Relaxed structures: P-3m1 BaMg2P2(10-11) on P-3m1 BaMg2Sb2(0001)

4 cells of BaMg2P2(10-11) on 7 of BaMg2Sb2(0001), with [1-210] along [1-100]; the film is strained by −1.2% and −4.9% in the plane and +1.3% along its normal. The learned potential PET-MAD placed the film on the substrate, for up to three pairs of terminations. DFT then relaxed up to 6 Å on each side of the interface, with the rest of the substrate held and the rest of the film rigid, and the same atoms of each slab alone.

The interface (49 Ba, 98 Mg, 56 P and 42 Sb atoms), relaxed in r2SCAN+rVV10:
245
Lattice="0 8.2721 0 -16.7156 -4.136 0 0 0 60.48" pbc="T T F"
Mg -14.332 -2.755 7.155
Mg -11.944 1.381 7.155
Mg -7.168 1.381 7.155
Mg -2.392 1.381 7.155
Mg -9.556 5.517 7.155
Mg -4.78 5.517 7.155
Mg -0.004 5.517 7.155
Sb -11.942 -1.378 7.688
Sb -7.166 -1.378 7.688
Sb -14.33 2.758 7.688
Sb -9.554 2.758 7.688
Sb -4.778 2.758 7.688
Sb -0.002 2.758 7.688
Sb -2.39 6.894 7.688
Ba -14.326 0.003 9.993
Ba -9.55 0.003 9.993
Ba -4.775 0.003 9.993
Ba 0.001 0.003 9.993
Ba -11.938 4.139 9.993
Ba -7.162 4.139 9.993
Ba -2.387 4.139 9.993
Sb -14.328 -2.757 12.175
Sb -11.94 1.379 12.175
Sb -7.164 1.379 12.175
Sb -2.388 1.379 12.175
Sb -9.552 5.515 12.175
Sb -4.776 5.515 12.175
Sb 0 5.515 12.175
Mg -11.94 -1.379 13.053
Mg -7.164 -1.379 13.053
Mg -14.328 2.757 13.053
Mg -9.552 2.757 13.053
Mg -4.776 2.757 13.053
Mg 0 2.757 13.053
Mg -2.388 6.893 13.053
Mg -14.328 -2.757 15.071
Mg -11.94 1.379 15.071
Mg -7.164 1.379 15.071
Mg -2.388 1.379 15.071
Mg -9.552 5.515 15.071
Mg -4.776 5.515 15.071
Mg 0 5.515 15.071
Sb -11.94 -1.379 15.949
Sb -7.164 -1.379 15.949
Sb -14.328 2.757 15.949
Sb -9.552 2.757 15.949
Sb -4.776 2.757 15.949
Sb 0 2.757 15.949
Sb -2.388 6.893 15.949
Ba -14.328 0 18.137
Ba -9.552 0 18.137
Ba -4.776 0 18.137
Ba 0 0 18.137
Ba -11.94 4.136 18.137
Ba -7.164 4.136 18.137
Ba -2.388 4.136 18.137
Sb -14.328 -2.757 20.324
Sb -11.94 1.379 20.324
Sb -7.164 1.379 20.324
Sb -2.388 1.379 20.324
Sb -9.552 5.515 20.324
Sb -4.776 5.515 20.324
Sb 0 5.515 20.324
Mg -11.94 -1.379 21.202
Mg -7.164 -1.379 21.202
Mg -14.328 2.757 21.202
Mg -9.552 2.757 21.202
Mg -4.776 2.757 21.202
Mg 0 2.757 21.202
Mg -2.388 6.893 21.202
Mg -14.328 -2.757 23.22
Mg -11.94 1.379 23.22
Mg -7.164 1.379 23.22
Mg -2.388 1.379 23.22
Mg -9.552 5.515 23.22
Mg -4.776 5.515 23.22
Mg 0 5.515 23.22
Sb -11.94 -1.379 24.098
Sb -7.164 -1.379 24.098
Sb -14.328 2.757 24.098
Sb -9.552 2.757 24.098
Sb -4.776 2.757 24.098
Sb 0 2.757 24.098
Sb -2.388 6.893 24.098
Ba -4.817 0.092 26.093
Ba -14.272 -0.105 26.269
Ba -11.996 4.059 26.314
Ba -2.299 4.193 26.335
Ba -0.044 8.185 26.264
Ba -9.453 -0.063 26.358
Ba -7.243 4.251 26.363
Sb -11.736 1.2 28.461
Sb -2.604 1.426 28.515
Sb -9.83 5.468 28.536
Sb -4.381 5.958 28.483
Sb -14.625 -2.974 28.575
Sb -16.413 1.173 28.581
Sb -7.079 1.652 28.661
Mg -12.316 -1.571 29.241
Mg -13.98 2.546 29.347
Mg -5.007 3.483 29.44
Mg -4.919 0.18 29.627
Mg -0.318 2.608 29.57
Mg -9.502 2.855 29.587
Mg -1.617 7 29.602
Ba -7.487 6.381 31.071
Mg -11.658 4.431 31.175
Mg -11.586 0.411 31.255
Mg -3.203 2.072 31.306
Mg -3.706 6.195 31.419
P -12.849 -1.739 31.915
Ba -15.325 0.29 32.021
P -12.997 2.402 31.969
P -4.665 4.044 32.008
Ba -15.343 4.408 32.047
P -4.665 0.1 32.115
P -1.214 6.438 32.19
Ba -7.054 2.128 32.25
P -0.946 2.297 32.319
P -9.402 4.197 32.289
P -9.412 0.185 32.47
Mg -10.613 -1.883 33.195
Mg -2.301 0.145 33.248
Mg -2.288 4.295 33.167
Mg -10.646 2.264 33.286
Mg -13.375 -1.843 34.522
Mg -5.113 0.128 34.634
Mg -13.431 2.304 34.567
Mg -5.104 4.305 34.564
P -14.666 0.21 35.336
P -6.311 2.232 35.425
P -14.673 4.368 35.351
P -6.306 6.353 35.426
Ba -8.682 4.333 35.545
Ba -0.348 6.4 35.539
Ba -8.697 0.144 35.58
Ba -0.33 2.275 35.582
P -2.755 4.326 35.732
P -11.119 -1.899 35.774
P -2.748 0.196 35.781
P -11.136 2.258 35.8
Mg -12.378 0.185 36.594
Mg -4.02 2.253 36.594
Mg -12.378 4.321 36.594
Mg -4.02 6.389 36.594
Mg -15.099 0.194 37.985
Mg -6.741 2.262 37.985
Mg -15.099 4.33 37.985
Mg -6.741 6.398 37.985
P -16.339 -1.878 38.812
P -7.981 0.19 38.812
P -16.339 2.258 38.812
P -7.981 4.326 38.812
Ba -10.386 -1.882 38.994
Ba -2.028 0.186 38.994
Ba -10.386 2.254 38.994
Ba -2.028 4.322 38.994
P -12.792 0.187 39.183
P -4.434 2.255 39.183
P -12.792 4.323 39.183
P -4.434 6.391 39.183
Mg -14.034 -1.883 40.011
Mg -5.676 0.185 40.011
Mg -14.034 2.253 40.011
Mg -5.676 4.321 40.011
Mg -8.397 0.194 41.402
Mg -0.039 2.262 41.402
Mg -8.397 4.33 41.402
Mg -0.039 6.398 41.402
P -9.637 -1.878 42.229
P -1.279 0.19 42.229
P -9.637 2.258 42.229
P -1.279 4.326 42.229
Ba -12.042 0.186 42.411
Ba -3.684 2.254 42.411
Ba -12.042 4.322 42.411
Ba -3.684 6.39 42.411
P -14.448 -1.881 42.6
P -6.09 0.187 42.6
P -14.448 2.255 42.6
P -6.09 4.323 42.6
Mg -15.69 0.185 43.428
Mg -7.332 2.253 43.428
Mg -15.69 4.321 43.428
Mg -7.332 6.389 43.428
Mg -10.053 -1.874 44.819
Mg -1.695 0.194 44.819
Mg -10.053 2.262 44.819
Mg -1.695 4.33 44.819
P -11.293 0.19 45.646
P -2.935 2.258 45.646
P -11.293 4.326 45.646
P -2.935 6.394 45.646
Ba -13.698 -1.882 45.829
Ba -5.34 0.186 45.829
Ba -13.698 2.254 45.829
Ba -5.34 4.322 45.829
P -16.104 -3.949 46.017
P -7.746 -1.881 46.017
P -16.104 0.187 46.017
P -7.746 2.255 46.017
Mg -8.988 0.185 46.845
Mg -0.631 2.253 46.845
Mg -8.988 4.321 46.845
Mg -0.631 6.389 46.845
Mg -11.709 0.194 48.237
Mg -3.351 2.262 48.237
Mg -11.709 4.33 48.237
Mg -3.351 6.398 48.237
P -12.967 -1.875 49.012
P -4.609 0.193 49.012
P -12.967 2.261 49.012
P -4.609 4.329 49.012
Ba -15.386 0.19 49.222
Ba -7.029 2.258 49.222
Ba -15.386 4.326 49.222
Ba -7.029 6.394 49.222
P -9.426 0.191 49.483
P -1.069 2.259 49.483
P -9.426 4.327 49.483
P -1.069 6.395 49.483
Mg -10.69 -1.877 50.281
Mg -2.332 0.191 50.281
Mg -10.69 2.259 50.281
Mg -2.332 4.327 50.281
Mg -13.49 -1.875 51.537
Mg -5.132 0.193 51.537
Mg -13.49 2.262 51.537
Mg -5.132 4.33 51.537
P -14.696 0.193 52.397
P -6.338 2.261 52.397
P -14.696 4.329 52.397
P -6.338 6.397 52.397
Ba -8.681 0.191 52.773
Ba -0.323 2.259 52.773
Ba -8.681 4.327 52.773
Ba -0.323 6.396 52.773
P -11.138 -1.876 52.866
P -2.78 0.192 52.866
P -11.138 2.26 52.866
P -2.78 4.328 52.866
Mg -12.404 0.192 53.366
Mg -4.046 2.26 53.366
Mg -12.404 4.328 53.366
Mg -4.046 6.396 53.366

The strained slab of P-3m1 BaMg2P2(10-11) alone (28 Ba, 56 Mg and 56 P atoms), relaxed in r2SCAN+rVV10:
140
Lattice="0 8.2721 0 -16.7156 -4.136 0 0 0 35.84" pbc="T T F"
Mg -11.67 0.191 6.971
Mg -3.313 2.259 6.97
Mg -11.671 4.327 6.97
Mg -3.313 6.394 6.97
P -12.934 -1.878 7.471
P -4.576 0.189 7.469
P -12.934 2.258 7.469
P -4.577 4.326 7.469
Ba -15.389 0.188 7.556
Ba -7.032 2.255 7.553
Ba -15.389 4.324 7.555
Ba -7.031 6.392 7.558
P -9.376 0.188 7.936
P -1.017 2.256 7.936
P -9.375 4.323 7.936
P -1.018 6.393 7.936
Mg -10.581 -1.88 8.796
Mg -2.224 0.189 8.796
Mg -10.581 2.257 8.796
Mg -2.223 4.325 8.795
Mg -13.382 -1.882 10.056
Mg -5.023 0.186 10.054
Mg -13.382 2.254 10.054
Mg -5.024 4.322 10.055
P -14.643 0.187 10.854
P -6.286 2.254 10.854
P -14.644 4.323 10.854
P -6.285 6.39 10.854
Ba -8.682 0.186 11.11
Ba -0.324 2.254 11.11
Ba -8.682 4.322 11.11
Ba -0.324 6.39 11.111
P -11.104 -1.882 11.322
P -2.745 0.185 11.322
P -11.104 2.253 11.322
P -2.745 4.322 11.321
Mg -12.36 0.184 12.098
Mg -4.003 2.252 12.098
Mg -12.36 4.32 12.098
Mg -4.003 6.388 12.098
Mg -15.081 0.193 13.49
Mg -6.723 2.261 13.49
Mg -15.081 4.329 13.49
Mg -6.723 6.397 13.49
P -16.321 -1.879 14.317
P -7.963 0.189 14.317
P -16.321 2.257 14.317
P -7.963 4.325 14.317
Ba -10.368 -1.883 14.499
Ba -2.011 0.185 14.499
Ba -10.368 2.253 14.499
Ba -2.011 4.321 14.499
P -12.774 0.186 14.688
P -4.416 2.254 14.688
P -12.774 4.322 14.688
P -4.416 6.39 14.688
Mg -14.017 -1.884 15.515
Mg -5.659 0.184 15.515
Mg -14.017 2.252 15.515
Mg -5.659 4.32 15.515
Mg -8.379 0.193 16.907
Mg -0.021 2.261 16.907
Mg -8.379 4.329 16.907
Mg -0.021 6.397 16.907
P -9.62 -1.879 17.734
P -1.262 0.189 17.734
P -9.62 2.257 17.734
P -1.262 4.325 17.734
Ba -12.024 0.185 17.916
Ba -3.667 2.253 17.916
Ba -12.024 4.321 17.916
Ba -3.667 6.389 17.916
P -14.43 -1.882 18.105
P -6.073 0.186 18.105
P -14.43 2.254 18.105
P -6.073 4.322 18.105
Mg -15.673 0.184 18.933
Mg -7.315 2.252 18.933
Mg -15.673 4.32 18.933
Mg -7.315 6.388 18.933
Mg -10.035 -1.875 20.324
Mg -1.677 0.193 20.324
Mg -10.035 2.261 20.324
Mg -1.677 4.329 20.324
P -11.276 0.189 21.151
P -2.918 2.257 21.151
P -11.276 4.325 21.151
P -2.918 6.393 21.151
Ba -13.68 -1.883 21.333
Ba -5.323 0.185 21.333
Ba -13.68 2.253 21.333
Ba -5.323 4.321 21.333
P -16.086 -3.95 21.522
P -7.729 -1.882 21.522
P -16.086 0.186 21.522
P -7.729 2.254 21.522
Mg -8.971 0.184 22.35
Mg -0.613 2.252 22.35
Mg -8.971 4.32 22.35
Mg -0.613 6.388 22.35
Mg -11.691 0.193 23.741
Mg -3.334 2.261 23.741
Mg -11.691 4.329 23.741
Mg -3.334 6.397 23.741
P -12.949 -1.877 24.517
P -4.591 0.192 24.517
P -12.949 2.259 24.517
P -4.591 4.327 24.517
Ba -15.369 0.188 24.727
Ba -7.011 2.256 24.727
Ba -15.369 4.324 24.727
Ba -7.011 6.392 24.727
P -9.409 0.19 24.987
P -1.051 2.258 24.987
P -9.409 4.326 24.987
P -1.051 6.394 24.987
Mg -10.672 -1.879 25.786
Mg -2.314 0.19 25.786
Mg -10.672 2.257 25.786
Mg -2.314 4.325 25.786
Mg -13.472 -1.876 27.042
Mg -5.114 0.192 27.042
Mg -13.472 2.26 27.042
Mg -5.114 4.328 27.042
P -14.679 0.191 27.901
P -6.321 2.259 27.901
P -14.679 4.327 27.901
P -6.321 6.395 27.901
Ba -8.663 0.19 28.277
Ba -0.305 2.258 28.277
Ba -8.663 4.326 28.277
Ba -0.305 6.394 28.277
P -11.12 -1.877 28.371
P -2.763 0.191 28.371
P -11.12 2.259 28.371
P -2.763 4.327 28.371
Mg -12.387 0.191 28.87
Mg -4.029 2.259 28.87
Mg -12.387 4.327 28.87
Mg -4.029 6.395 28.87
